Relaxed structures from a DFT study of an adlayer of cod on Rh(211)

They can include metastable forms and reference structures, such as a clean host or a free molecule. Learned potentials proposed many of the starting structures, and made any amorphous part.

A slab (C8H12Rh72), relaxed in rev-vdW-DF2 with the first 36 atoms held:
92
Lattice="10.4379 0 0 -2.0876 10.227 0 0 0 27.5" pbc="T T F"
Rh 9.394 0.852 6
Rh 7.307 2.557 6
Rh 5.219 4.261 6
Rh 3.131 5.966 6
Rh 1.044 7.67 6
Rh -1.044 9.375 6
Rh 3.479 0 6.778
Rh 1.392 1.704 6.778
Rh -0.696 3.409 6.778
Rh 7.654 5.114 6.778
Rh 5.567 6.818 6.778
Rh 3.479 8.523 6.778
Rh 5.915 0.852 7.556
Rh 3.827 2.557 7.556
Rh 1.74 4.261 7.556
Rh -0.348 5.966 7.556
Rh 8.002 7.67 7.556
Rh 5.915 9.375 7.556
Rh 0 0 8.334
Rh 8.35 1.704 8.334
Rh 6.263 3.409 8.334
Rh 4.175 5.114 8.334
Rh 2.088 6.818 8.334
Rh 0 8.523 8.334
Rh 2.436 0.852 9.112
Rh 0.348 2.557 9.112
Rh 8.698 4.261 9.112
Rh 6.611 5.966 9.112
Rh 4.523 7.67 9.112
Rh 2.436 9.375 9.112
Rh 6.959 0 9.89
Rh 4.871 1.704 9.89
Rh 2.783 3.409 9.89
Rh 0.696 5.114 9.89
Rh -1.392 6.818 9.89
Rh 6.959 8.523 9.89
Rh 9.386 0.837 10.652
Rh 7.295 2.539 10.652
Rh 5.204 4.246 10.662
Rh 3.119 5.951 10.655
Rh 1.032 7.656 10.653
Rh -1.053 9.361 10.657
Rh 1.383 1.683 11.402
Rh 9.729 3.382 11.396
Rh 7.641 5.094 11.389
Rh 5.553 6.803 11.389
Rh 3.458 8.505 11.398
Rh 1.372 10.207 11.403
Rh 5.895 0.865 12.201
Rh 3.825 2.558 12.23
Rh 1.757 4.25 12.201
Rh -0.342 5.956 12.177
Rh 8.002 7.67 12.173
Rh 5.908 9.381 12.182
Rh 8.346 1.706 13.033
Rh 6.267 3.42 13.007
Rh 4.182 5.12 13.031
Rh 2.097 6.81 13.028
Rh -0.001 8.509 13.042
Rh 8.344 10.222 13.039
Rh 2.433 0.812 13.693
Rh 0.318 2.548 13.686
Rh 8.684 4.257 13.691
Rh 6.608 5.957 13.692
Rh 4.517 7.653 13.692
Rh 2.432 9.345 13.7
Rh 0.64 5.097 14.402
Rh 9.004 6.777 14.415
Rh 6.925 8.472 14.415
Rh 4.851 10.156 14.402
Rh 4.884 1.709 14.487
Rh 2.716 3.342 14.501
H 5.41 4.662 15.772
H 6.781 2.578 16.018
H 2.345 0.558 16.166
C 5.712 2.613 16.272
H 0.968 2.678 16.356
C 2.063 2.659 16.464
C 5.146 1.364 16.627
C 2.664 3.935 16.586
H 1.945 4.773 16.573
H 5.872 0.535 16.665
C 5.303 4.01 16.663
C 2.524 1.312 16.965
C 3.945 4.29 17.316
H 6.082 4.37 17.365
C 3.941 1.113 17.513
H 3.921 5.376 17.495
H 3.992 0.059 17.832
H 1.82 1.025 17.772
H 3.914 3.823 18.316
H 4.06 1.707 18.436

A slab (C8H12Rh72), relaxed in rev-vdW-DF2 with the first 36 atoms held:
92
Lattice="10.4379 0 0 -2.0876 10.227 0 0 0 27.5" pbc="T T F"
Rh 9.394 0.852 6
Rh 7.307 2.557 6
Rh 5.219 4.261 6
Rh 3.131 5.966 6
Rh 1.044 7.67 6
Rh -1.044 9.375 6
Rh 3.479 0 6.778
Rh 1.392 1.704 6.778
Rh -0.696 3.409 6.778
Rh 7.654 5.114 6.778
Rh 5.567 6.818 6.778
Rh 3.479 8.523 6.778
Rh 5.915 0.852 7.556
Rh 3.827 2.557 7.556
Rh 1.74 4.261 7.556
Rh -0.348 5.966 7.556
Rh 8.002 7.67 7.556
Rh 5.915 9.375 7.556
Rh 0 0 8.334
Rh 8.35 1.704 8.334
Rh 6.263 3.409 8.334
Rh 4.175 5.114 8.334
Rh 2.088 6.818 8.334
Rh 0 8.523 8.334
Rh 2.436 0.852 9.112
Rh 0.348 2.557 9.112
Rh 8.698 4.261 9.112
Rh 6.611 5.966 9.112
Rh 4.523 7.67 9.112
Rh 2.436 9.375 9.112
Rh 6.959 0 9.89
Rh 4.871 1.704 9.89
Rh 2.783 3.409 9.89
Rh 0.696 5.114 9.89
Rh -1.392 6.818 9.89
Rh 6.959 8.523 9.89
Rh 5.208 4.242 10.646
Rh 9.383 0.836 10.656
Rh 7.295 2.541 10.654
Rh 3.118 5.95 10.65
Rh 1.032 7.661 10.652
Rh -1.059 9.36 10.659
Rh 1.372 1.689 11.401
Rh 9.726 3.389 11.393
Rh 7.641 5.087 11.4
Rh 5.551 6.79 11.394
Rh 3.47 8.512 11.386
Rh 1.367 10.211 11.4
Rh 5.91 0.854 12.176
Rh 3.823 2.564 12.186
Rh 1.729 4.285 12.221
Rh -0.341 5.961 12.199
Rh 8.019 7.658 12.207
Rh 5.923 9.373 12.177
Rh 8.352 1.702 13.043
Rh 6.24 3.4 13.034
Rh 4.171 5.102 13.01
Rh 2.091 6.841 12.982
Rh 0.004 8.525 13.036
Rh -2.087 10.221 13.039
Rh 2.432 0.845 13.709
Rh 0.342 2.528 13.686
Rh 8.653 4.239 13.661
Rh 6.582 5.954 13.694
Rh 4.517 7.671 13.684
Rh 2.431 9.369 13.692
Rh 4.846 1.653 14.419
Rh 6.908 8.483 14.417
Rh 4.836 10.186 14.413
Rh 2.712 3.358 14.476
Rh 8.972 6.793 14.459
Rh 0.676 5.11 14.569
H 3.072 6.283 15.26
C 2.273 5.823 15.873
H 9.139 3.801 15.968
H 1.633 7.816 16.17
C -0.382 4.333 16.288
C 2.681 4.486 16.298
C -0.52 5.758 16.345
H 8.821 6.079 16.253
H 3.784 4.369 16.375
H 0.465 2.449 16.708
C 1.681 6.893 16.776
C 0.47 3.449 17.175
C 0.282 6.596 17.32
C 1.934 3.843 17.452
H -0.245 7.542 17.512
H 2.393 7.095 17.602
H 2.469 2.936 17.773
H -0.06 3.333 18.143
H 1.98 4.541 18.311
H 0.335 6.063 18.286

A slab (C8H12Rh72), relaxed in rev-vdW-DF2 with the first 36 atoms held:
92
Lattice="10.4379 0 0 -2.0876 10.227 0 0 0 27.5" pbc="T T F"
Rh 9.394 0.852 6
Rh 7.307 2.557 6
Rh 5.219 4.261 6
Rh 3.131 5.966 6
Rh 1.044 7.67 6
Rh -1.044 9.375 6
Rh 3.479 0 6.778
Rh 1.392 1.704 6.778
Rh -0.696 3.409 6.778
Rh 7.654 5.114 6.778
Rh 5.567 6.818 6.778
Rh 3.479 8.523 6.778
Rh 5.915 0.852 7.556
Rh 3.827 2.557 7.556
Rh 1.74 4.261 7.556
Rh -0.348 5.966 7.556
Rh 8.002 7.67 7.556
Rh 5.915 9.375 7.556
Rh 0 0 8.334
Rh 8.35 1.704 8.334
Rh 6.263 3.409 8.334
Rh 4.175 5.114 8.334
Rh 2.088 6.818 8.334
Rh 0 8.523 8.334
Rh 2.436 0.852 9.112
Rh 0.348 2.557 9.112
Rh 8.698 4.261 9.112
Rh 6.611 5.966 9.112
Rh 4.523 7.67 9.112
Rh 2.436 9.375 9.112
Rh 6.959 0 9.89
Rh 4.871 1.704 9.89
Rh 2.783 3.409 9.89
Rh 0.696 5.114 9.89
Rh -1.392 6.818 9.89
Rh 6.959 8.523 9.89
Rh 5.209 4.241 10.645
Rh 9.383 0.836 10.653
Rh 7.296 2.541 10.654
Rh 3.118 5.949 10.652
Rh 1.03 7.657 10.656
Rh -1.059 9.36 10.654
Rh 1.37 1.69 11.399
Rh 9.73 3.387 11.396
Rh 7.648 5.085 11.406
Rh 5.552 6.793 11.394
Rh 3.467 8.508 11.39
Rh 1.368 10.209 11.395
Rh 5.915 0.857 12.176
Rh 3.809 2.566 12.185
Rh 1.724 4.282 12.229
Rh -0.335 5.96 12.21
Rh 8.018 7.662 12.191
Rh 5.921 9.375 12.176
Rh 8.354 1.703 13.044
Rh 6.248 3.406 13.03
Rh 4.178 5.117 13.007
Rh 2.085 6.832 12.992
Rh 0.003 8.525 13.031
Rh -2.085 10.216 13.036
Rh 2.424 0.841 13.692
Rh 0.342 2.512 13.689
Rh 8.678 4.243 13.669
Rh 6.584 5.958 13.689
Rh 4.519 7.673 13.687
Rh 2.431 9.375 13.69
Rh 4.836 1.655 14.411
Rh 6.909 8.486 14.411
Rh 4.834 10.188 14.412
Rh 2.813 3.342 14.461
Rh 8.97 6.816 14.459
Rh 0.659 5.104 14.661
H 2.938 6.51 15.398
H 8.889 3.898 15.922
H 3.311 4.323 16.007
C 2.107 6.074 15.976
C 2.231 4.671 16.221
H 8.618 6.179 16.2
C -0.627 4.405 16.271
C -0.722 5.835 16.329
H 1.325 8.01 16.253
H 0.189 2.516 16.759
C 1.421 7.087 16.852
C 0.176 3.525 17.203
C 1.623 3.986 17.437
C 0.032 6.67 17.352
H -0.554 7.574 17.573
H 2.235 3.11 17.698
H 2.084 7.338 17.705
H -0.361 3.433 18.169
H 1.682 4.672 18.299
H 0.102 6.105 18.296

A slab (C8H12Rh72), relaxed in rev-vdW-DF2 with the first 36 atoms held:
92
Lattice="10.4379 0 0 -2.0876 10.227 0 0 0 27.5" pbc="T T F"
Rh 9.394 0.852 6
Rh 7.307 2.557 6
Rh 5.219 4.261 6
Rh 3.131 5.966 6
Rh 1.044 7.67 6
Rh -1.044 9.375 6
Rh 3.479 0 6.778
Rh 1.392 1.704 6.778
Rh -0.696 3.409 6.778
Rh 7.654 5.114 6.778
Rh 5.567 6.818 6.778
Rh 3.479 8.523 6.778
Rh 5.915 0.852 7.556
Rh 3.827 2.557 7.556
Rh 1.74 4.261 7.556
Rh -0.348 5.966 7.556
Rh 8.002 7.67 7.556
Rh 5.915 9.375 7.556
Rh 0 0 8.334
Rh 8.35 1.704 8.334
Rh 6.263 3.409 8.334
Rh 4.175 5.114 8.334
Rh 2.088 6.818 8.334
Rh 0 8.523 8.334
Rh 2.436 0.852 9.112
Rh 0.348 2.557 9.112
Rh 8.698 4.261 9.112
Rh 6.611 5.966 9.112
Rh 4.523 7.67 9.112
Rh 2.436 9.375 9.112
Rh 6.959 0 9.89
Rh 4.871 1.704 9.89
Rh 2.783 3.409 9.89
Rh 0.696 5.114 9.89
Rh -1.392 6.818 9.89
Rh 6.959 8.523 9.89
Rh 9.377 0.843 10.651
Rh 7.295 2.545 10.656
Rh 5.206 4.247 10.653
Rh 3.119 5.951 10.653
Rh 1.032 7.657 10.659
Rh -1.057 9.364 10.653
Rh 1.37 1.69 11.398
Rh 9.71 3.401 11.422
Rh 7.637 5.092 11.41
Rh 5.553 6.795 11.395
Rh 3.463 8.498 11.398
Rh 1.379 10.214 11.392
Rh 5.92 0.853 12.177
Rh 3.823 2.561 12.175
Rh 1.734 4.269 12.172
Rh -0.353 5.979 12.206
Rh 8.016 7.665 12.201
Rh 5.929 9.358 12.195
Rh 0.009 0.01 13.022
Rh 8.354 1.694 13.032
Rh 6.254 3.41 13.036
Rh 4.155 5.113 13.035
Rh 2.084 6.815 13.037
Rh 0.011 8.523 13.003
Rh 2.436 0.85 13.694
Rh 0.361 2.546 13.692
Rh 8.689 4.248 13.719
Rh 6.545 5.962 13.684
Rh 4.505 7.662 13.694
Rh 2.43 9.377 13.697
Rh 4.838 1.664 14.415
Rh 2.765 3.373 14.415
Rh 6.902 8.536 14.448
Rh 4.829 10.186 14.413
Rh 0.687 5.075 14.484
Rh 9.011 6.775 14.549
H 8.439 4.109 15.646
H -0.4 9.033 15.609
C 8.778 5.143 16.002
C -0.707 8.09 16.089
H 7.78 8.957 16.154
H 1.325 7.6 16.303
C 8.32 7.962 16.286
C -0.244 5.049 16.39
H 6.701 5.443 16.387
H 0.078 4.01 16.608
C 7.65 5.605 16.931
C 0.409 7.501 16.914
C 0.304 6.045 17.397
C 7.721 7.075 17.363
H 6.706 7.425 17.604
H 1.311 5.72 17.701
H 7.621 4.94 17.817
H 0.563 8.16 17.793
H -0.318 5.988 18.312
H 8.315 7.186 18.286

A slab (C8H12Rh72), relaxed in rev-vdW-DF2 with the first 36 atoms held:
92
Lattice="10.4379 0 0 -2.0876 10.227 0 0 0 27.5" pbc="T T F"
Rh 9.394 0.852 6
Rh 7.307 2.557 6
Rh 5.219 4.261 6
Rh 3.131 5.966 6
Rh 1.044 7.67 6
Rh -1.044 9.375 6
Rh 3.479 0 6.778
Rh 1.392 1.704 6.778
Rh -0.696 3.409 6.778
Rh 7.654 5.114 6.778
Rh 5.567 6.818 6.778
Rh 3.479 8.523 6.778
Rh 5.915 0.852 7.556
Rh 3.827 2.557 7.556
Rh 1.74 4.261 7.556
Rh -0.348 5.966 7.556
Rh 8.002 7.67 7.556
Rh 5.915 9.375 7.556
Rh 0 0 8.334
Rh 8.35 1.704 8.334
Rh 6.263 3.409 8.334
Rh 4.175 5.114 8.334
Rh 2.088 6.818 8.334
Rh 0 8.523 8.334
Rh 2.436 0.852 9.112
Rh 0.348 2.557 9.112
Rh 8.698 4.261 9.112
Rh 6.611 5.966 9.112
Rh 4.523 7.67 9.112
Rh 2.436 9.375 9.112
Rh 6.959 0 9.89
Rh 4.871 1.704 9.89
Rh 2.783 3.409 9.89
Rh 0.696 5.114 9.89
Rh -1.392 6.818 9.89
Rh 6.959 8.523 9.89
Rh 1.034 7.65 10.645
Rh 9.38 0.839 10.656
Rh 7.291 2.542 10.654
Rh 5.208 4.245 10.653
Rh 3.121 5.95 10.654
Rh -1.057 9.358 10.652
Rh 1.379 1.69 11.39
Rh 9.719 3.391 11.395
Rh 7.633 5.099 11.399
Rh 5.555 6.796 11.397
Rh 3.473 8.495 11.406
Rh 1.377 10.202 11.394
Rh 5.93 0.845 12.191
Rh 3.833 2.557 12.176
Rh 1.74 4.266 12.176
Rh -0.366 5.975 12.185
Rh 7.987 7.692 12.229
Rh 5.928 9.369 12.209
Rh -0.002 0.015 12.991
Rh 8.353 1.707 13.032
Rh 6.265 3.398 13.036
Rh 4.179 5.112 13.044
Rh 2.073 6.815 13.03
Rh 0.003 8.527 13.006
Rh 2.432 0.855 13.687
Rh 0.343 2.557 13.689
Rh 8.687 4.251 13.693
Rh 6.606 5.921 13.689
Rh 4.503 7.652 13.669
Rh 2.409 9.368 13.689
Rh 4.822 1.669 14.411
Rh 2.746 3.371 14.411
Rh 0.661 5.065 14.411
Rh -1.362 6.752 14.461
Rh 4.795 10.224 14.46
Rh 6.923 8.513 14.66
H -1.24 9.93 15.392
H 4.721 7.302 15.925
H -0.86 7.746 16.001
C 8.368 9.492 15.97
H 9.665 1.198 16.244
C 8.498 8.09 16.218
H 4.441 9.582 16.2
C 5.642 7.812 16.273
C 5.541 9.243 16.329
C 9.766 0.278 16.846
H 6.467 5.928 16.763
C 6.449 6.938 17.206
C 6.292 10.083 17.349
C 7.895 7.405 17.437
H 7.791 0.758 17.57
H -0.008 0.536 17.696
H 8.512 6.533 17.699
H 5.915 6.845 18.173
H 7.953 8.093 18.297
H 6.367 9.52 18.294

A slab (C16H24Rh72), relaxed in rev-vdW-DF2 with the first 36 atoms held:
112
Lattice="10.4379 0 0 -2.0876 10.227 0 0 0 27.5" pbc="T T F"
Rh 9.394 0.852 6
Rh 7.307 2.557 6
Rh 5.219 4.261 6
Rh 3.131 5.966 6
Rh 1.044 7.67 6
Rh -1.044 9.375 6
Rh 3.479 0 6.778
Rh 1.392 1.704 6.778
Rh -0.696 3.409 6.778
Rh 7.654 5.114 6.778
Rh 5.567 6.818 6.778
Rh 3.479 8.523 6.778
Rh 5.915 0.852 7.556
Rh 3.827 2.557 7.556
Rh 1.74 4.261 7.556
Rh -0.348 5.966 7.556
Rh 8.002 7.67 7.556
Rh 5.915 9.375 7.556
Rh 0 0 8.334
Rh 8.35 1.704 8.334
Rh 6.263 3.409 8.334
Rh 4.175 5.114 8.334
Rh 2.088 6.818 8.334
Rh 0 8.523 8.334
Rh 2.436 0.852 9.112
Rh 0.348 2.557 9.112
Rh 8.698 4.261 9.112
Rh 6.611 5.966 9.112
Rh 4.523 7.67 9.112
Rh 2.436 9.375 9.112
Rh 6.959 0 9.89
Rh 4.871 1.704 9.89
Rh 2.783 3.409 9.89
Rh 0.696 5.114 9.89
Rh -1.392 6.818 9.89
Rh 6.959 8.523 9.89
Rh 9.381 0.837 10.636
Rh 7.293 2.538 10.648
Rh 1.036 7.656 10.648
Rh -1.055 9.358 10.648
Rh 5.201 4.244 10.662
Rh 3.119 5.946 10.655
Rh 1.38 1.686 11.401
Rh 9.729 3.386 11.397
Rh 7.643 5.098 11.386
Rh 5.563 6.804 11.397
Rh 3.466 8.501 11.403
Rh 1.385 10.22 11.394
Rh 5.9 0.865 12.201
Rh 3.825 2.566 12.238
Rh 1.748 4.263 12.232
Rh -0.35 5.967 12.197
Rh 8.034 7.662 12.219
Rh 5.92 9.378 12.188
Rh 8.343 1.687 13.021
Rh 6.266 3.42 13.011
Rh 4.182 5.123 13.03
Rh 2.098 6.816 13.024
Rh 0.023 8.514 12.977
Rh 8.333 10.224 12.997
Rh 2.43 0.828 13.685
Rh 0.321 2.53 13.688
Rh 8.679 4.22 13.652
Rh 6.597 5.958 13.689
Rh 4.522 7.654 13.709
Rh 2.434 9.351 13.698
Rh 0.647 5.062 14.422
Rh 4.849 10.16 14.401
Rh 4.873 1.686 14.499
Rh 2.741 3.356 14.517
Rh 6.94 8.471 14.472
Rh 9.038 6.806 14.601
H -0.611 9.337 15.138
H 5.662 4.527 15.802
C -0.982 8.539 15.816
H 6.84 2.344 16.033
H 7.918 4.86 16.083
H 1.08 8.284 16.23
C 8.081 8.856 16.228
H 7.864 9.943 16.248
H 2.266 0.696 16.292
C 5.775 2.464 16.285
H -0.214 4.818 16.331
H 1.032 2.892 16.447
C 8.345 5.825 16.393
C 2.124 2.801 16.528
H 2.205 4.921 16.516
C -0.667 5.836 16.453
C 5.1 1.275 16.644
C 2.835 4.022 16.577
H 5.731 0.372 16.657
C 5.477 3.882 16.687
H 6.383 6.464 16.82
C 0.133 8.186 16.793
C 2.503 1.446 17.07
C 4.137 4.295 17.303
C 7.383 6.609 17.263
H 6.256 4.157 17.424
H 4.202 5.388 17.436
C 0.06 6.776 17.386
C 7.579 8.123 17.456
C 3.918 1.173 17.588
H 1.077 6.404 17.586
H 0.158 8.939 17.604
H 6.616 8.55 17.781
H 1.799 1.228 17.9
H 3.905 0.141 17.975
H 4.054 3.879 18.323
H 7.351 6.124 18.261
H 8.292 8.314 18.284
H -0.464 6.783 18.359
H 4.116 1.811 18.467

A slab (C16H24Rh72), relaxed in rev-vdW-DF2 with the first 36 atoms held:
112
Lattice="10.4379 0 0 -2.0876 10.227 0 0 0 27.5" pbc="T T F"
Rh 9.394 0.852 6
Rh 7.307 2.557 6
Rh 5.219 4.261 6
Rh 3.131 5.966 6
Rh 1.044 7.67 6
Rh -1.044 9.375 6
Rh 3.479 0 6.778
Rh 1.392 1.704 6.778
Rh -0.696 3.409 6.778
Rh 7.654 5.114 6.778
Rh 5.567 6.818 6.778
Rh 3.479 8.523 6.778
Rh 5.915 0.852 7.556
Rh 3.827 2.557 7.556
Rh 1.74 4.261 7.556
Rh -0.348 5.966 7.556
Rh 8.002 7.67 7.556
Rh 5.915 9.375 7.556
Rh 0 0 8.334
Rh 8.35 1.704 8.334
Rh 6.263 3.409 8.334
Rh 4.175 5.114 8.334
Rh 2.088 6.818 8.334
Rh 0 8.523 8.334
Rh 2.436 0.852 9.112
Rh 0.348 2.557 9.112
Rh 8.698 4.261 9.112
Rh 6.611 5.966 9.112
Rh 4.523 7.67 9.112
Rh 2.436 9.375 9.112
Rh 6.959 0 9.89
Rh 4.871 1.704 9.89
Rh 2.783 3.409 9.89
Rh 0.696 5.114 9.89
Rh -1.392 6.818 9.89
Rh 6.959 8.523 9.89
Rh 9.379 0.838 10.635
Rh 7.292 2.541 10.648
Rh -1.058 9.357 10.649
Rh 5.2 4.243 10.659
Rh 3.118 5.944 10.652
Rh 1.033 7.652 10.652
Rh 1.38 1.686 11.402
Rh 9.728 3.39 11.401
Rh 7.642 5.102 11.388
Rh 5.563 6.802 11.392
Rh 3.465 8.499 11.398
Rh 1.382 10.216 11.396
Rh 5.903 0.87 12.198
Rh 3.829 2.561 12.235
Rh 1.752 4.263 12.23
Rh -0.352 5.97 12.203
Rh 8.031 7.655 12.232
Rh 5.924 9.371 12.18
Rh 10.434 0.004 12.991
Rh 8.346 1.695 13.018
Rh 6.267 3.422 13.014
Rh 4.173 5.121 13.026
Rh 2.095 6.812 13.021
Rh 0.02 8.511 12.98
Rh 2.432 0.832 13.683
Rh 0.322 2.533 13.687
Rh 8.677 4.248 13.655
Rh 6.576 5.949 13.686
Rh 4.529 7.647 13.69
Rh 2.444 9.35 13.691
Rh 0.656 5.058 14.429
Rh 4.852 10.151 14.392
Rh 4.874 1.678 14.496
Rh 2.746 3.346 14.516
Rh 6.89 8.529 14.469
Rh 9.02 6.772 14.702
H -0.215 9.207 15.183
H 5.72 4.491 15.832
C -0.582 8.402 15.85
H 8.017 9.468 15.781
H 6.859 2.293 16.025
H 8.006 4.675 16.118
C 8.452 8.465 16.121
H 1.429 7.89 16.232
H 2.259 0.66 16.331
C 5.797 2.421 16.283
H -0.118 4.639 16.27
C 8.448 5.632 16.428
C -0.56 5.658 16.445
C 2.151 2.773 16.533
H 1.059 2.868 16.455
H 2.252 4.891 16.502
H 5.729 0.324 16.634
C 5.11 1.236 16.634
C 2.872 3.988 16.577
C 5.513 3.835 16.705
C 0.483 7.925 16.804
H 6.528 6.339 16.964
C 2.519 1.42 17.091
C 4.171 4.258 17.308
C 7.555 6.439 17.348
H 4.24 5.352 17.437
C 0.203 6.544 17.409
C 7.879 7.939 17.426
H 6.285 4.088 17.457
C 3.938 1.145 17.593
H 0.623 8.675 17.606
H 1.154 6.066 17.687
H 6.956 8.489 17.666
H 1.826 1.227 17.936
H 3.929 0.118 17.992
H 8.588 8.153 18.245
H 4.079 3.848 18.329
H -0.374 6.635 18.345
H 7.56 5.988 18.362
H 4.149 1.79 18.463

A slab (C16H24Rh72), relaxed in rev-vdW-DF2 with the first 36 atoms held:
112
Lattice="10.4379 0 0 -2.0876 10.227 0 0 0 27.5" pbc="T T F"
Rh 9.394 0.852 6
Rh 7.307 2.557 6
Rh 5.219 4.261 6
Rh 3.131 5.966 6
Rh 1.044 7.67 6
Rh -1.044 9.375 6
Rh 3.479 0 6.778
Rh 1.392 1.704 6.778
Rh -0.696 3.409 6.778
Rh 7.654 5.114 6.778
Rh 5.567 6.818 6.778
Rh 3.479 8.523 6.778
Rh 5.915 0.852 7.556
Rh 3.827 2.557 7.556
Rh 1.74 4.261 7.556
Rh -0.348 5.966 7.556
Rh 8.002 7.67 7.556
Rh 5.915 9.375 7.556
Rh 0 0 8.334
Rh 8.35 1.704 8.334
Rh 6.263 3.409 8.334
Rh 4.175 5.114 8.334
Rh 2.088 6.818 8.334
Rh 0 8.523 8.334
Rh 2.436 0.852 9.112
Rh 0.348 2.557 9.112
Rh 8.698 4.261 9.112
Rh 6.611 5.966 9.112
Rh 4.523 7.67 9.112
Rh 2.436 9.375 9.112
Rh 6.959 0 9.89
Rh 4.871 1.704 9.89
Rh 2.783 3.409 9.89
Rh 0.696 5.114 9.89
Rh -1.392 6.818 9.89
Rh 6.959 8.523 9.89
Rh 9.38 0.833 10.649
Rh 7.293 2.544 10.648
Rh 5.203 4.241 10.647
Rh 3.117 5.947 10.649
Rh 1.03 7.658 10.648
Rh -1.06 9.354 10.647
Rh 1.377 1.686 11.401
Rh 9.737 3.402 11.382
Rh 7.633 5.095 11.4
Rh 5.552 6.799 11.401
Rh 3.474 8.516 11.382
Rh 1.371 10.209 11.4
Rh 5.921 0.851 12.2
Rh 3.841 2.554 12.223
Rh 1.737 4.287 12.219
Rh -0.342 5.964 12.2
Rh 8.016 7.668 12.222
Rh 5.913 9.4 12.218
Rh 8.354 1.724 12.983
Rh 6.245 3.401 13.031
Rh 4.175 5.1 13.011
Rh 2.091 6.838 12.982
Rh -0.018 8.514 13.031
Rh 8.35 10.214 13.011
Rh 8.656 4.242 13.645
Rh 2.393 9.355 13.645
Rh 2.411 0.843 13.71
Rh 0.347 2.537 13.674
Rh 6.586 5.957 13.71
Rh 4.522 7.651 13.674
Rh 4.808 1.654 14.467
Rh 2.719 3.375 14.479
Rh 8.983 6.768 14.467
Rh 6.894 8.488 14.478
Rh 0.68 5.106 14.58
Rh 4.856 10.219 14.58
H 9.246 1.248 15.286
H 2.982 6.365 15.283
C 8.496 0.711 15.9
H 9.315 3.621 15.924
C 2.232 5.83 15.898
H 3.056 8.727 15.92
H 4.631 0.745 16.268
H 7.709 2.635 16.282
C -0.269 4.208 16.287
C 2.762 4.518 16.288
H 8.804 5.865 16.268
H 1.444 7.755 16.277
C 3.909 9.315 16.285
C 6.939 9.626 16.289
C 5.727 0.489 16.392
H 3.869 4.492 16.356
C -0.537 5.61 16.391
H 8.046 9.6 16.358
H 0.657 2.368 16.738
H 4.835 7.474 16.734
C 7.85 1.706 16.86
C 1.586 6.827 16.856
C 0.623 3.376 17.188
C 4.801 8.481 17.185
C 6.476 1.319 17.408
C 2.076 3.825 17.45
C 0.212 6.441 17.405
C 6.254 8.929 17.449
H 5.907 2.23 17.648
H -0.356 7.353 17.644
H 8.554 1.933 17.686
H 2.655 2.935 17.746
H 2.289 7.056 17.681
H 6.832 8.039 17.743
H 0.107 3.259 18.164
H 4.284 8.362 18.16
H 6.564 0.744 18.347
H 2.107 4.51 18.32
H 0.3 5.868 18.346
H 6.284 9.612 18.321

A slab (C16H24Rh72), relaxed in rev-vdW-DF2 with the first 36 atoms held:
112
Lattice="10.4379 0 0 -2.0876 10.227 0 0 0 27.5" pbc="T T F"
Rh 9.394 0.852 6
Rh 7.307 2.557 6
Rh 5.219 4.261 6
Rh 3.131 5.966 6
Rh 1.044 7.67 6
Rh -1.044 9.375 6
Rh 3.479 0 6.778
Rh 1.392 1.704 6.778
Rh -0.696 3.409 6.778
Rh 7.654 5.114 6.778
Rh 5.567 6.818 6.778
Rh 3.479 8.523 6.778
Rh 5.915 0.852 7.556
Rh 3.827 2.557 7.556
Rh 1.74 4.261 7.556
Rh -0.348 5.966 7.556
Rh 8.002 7.67 7.556
Rh 5.915 9.375 7.556
Rh 0 0 8.334
Rh 8.35 1.704 8.334
Rh 6.263 3.409 8.334
Rh 4.175 5.114 8.334
Rh 2.088 6.818 8.334
Rh 0 8.523 8.334
Rh 2.436 0.852 9.112
Rh 0.348 2.557 9.112
Rh 8.698 4.261 9.112
Rh 6.611 5.966 9.112
Rh 4.523 7.67 9.112
Rh 2.436 9.375 9.112
Rh 6.959 0 9.89
Rh 4.871 1.704 9.89
Rh 2.783 3.409 9.89
Rh 0.696 5.114 9.89
Rh -1.392 6.818 9.89
Rh 6.959 8.523 9.89
Rh 7.29 2.536 10.647
Rh 5.2 4.242 10.628
Rh 3.114 5.949 10.645
Rh 1.028 7.659 10.649
Rh 9.383 0.831 10.655
Rh -1.059 9.355 10.655
Rh 1.38 1.687 11.404
Rh 9.735 3.397 11.386
Rh 7.635 5.093 11.393
Rh 5.549 6.8 11.398
Rh 3.469 8.52 11.388
Rh 1.376 10.211 11.404
Rh 5.939 0.84 12.239
Rh 3.838 2.554 12.197
Rh 1.73 4.292 12.222
Rh -0.343 5.969 12.196
Rh 8.012 7.674 12.233
Rh 5.918 9.384 12.205
Rh 8.374 1.702 12.981
Rh 6.245 3.406 12.99
Rh 4.176 5.09 12.99
Rh 2.085 6.846 12.979
Rh -0.008 8.527 13.032
Rh -2.083 10.225 13.032
Rh 8.666 4.248 13.642
Rh 4.513 7.66 13.647
Rh 2.439 0.848 13.712
Rh 0.354 2.538 13.683
Rh 6.584 5.932 13.689
Rh 2.397 9.364 13.689
Rh 4.81 1.706 14.479
Rh 2.736 3.379 14.474
Rh 8.982 6.762 14.452
Rh 6.941 8.437 14.467
Rh 0.684 5.095 14.585
Rh 4.853 10.179 14.687
H 3.025 6.356 15.117
H 8.04 2.429 15.206
C 2.307 5.845 15.794
C 7.738 1.588 15.859
H 5.856 2.573 15.88
H 9.773 1.144 16.136
H 9.454 3.631 16.1
H 1.629 7.809 16.144
H 3.992 8.002 16.098
C 6.345 1.58 16.171
C 2.898 4.574 16.235
H 6.304 7.992 16.239
H 4.005 4.594 16.271
H 8.916 5.886 16.32
C -0.131 4.255 16.391
C -0.424 5.655 16.423
C 4.408 8.97 16.405
C 5.841 9.032 16.374
C 1.728 6.887 16.744
C 8.856 1.119 16.753
H 0.87 2.468 16.884
H 2.481 9.553 17.05
C 0.822 3.49 17.292
C 0.352 6.572 17.337
C 6.61 9.931 17.321
C 3.518 9.708 17.384
C 5.847 0.994 17.48
C 2.272 3.969 17.474
H -0.204 7.509 17.494
H 7.609 9.505 17.501
H 9 1.847 17.576
H 2.458 7.092 17.552
H 4.906 1.487 17.768
H 2.87 3.109 17.821
H 6.576 1.23 18.275
H 0.347 3.4 18.292
H 2.328 4.723 18.285
H 0.447 6.09 18.328
H 6.096 9.952 18.298
H 3.599 9.238 18.385
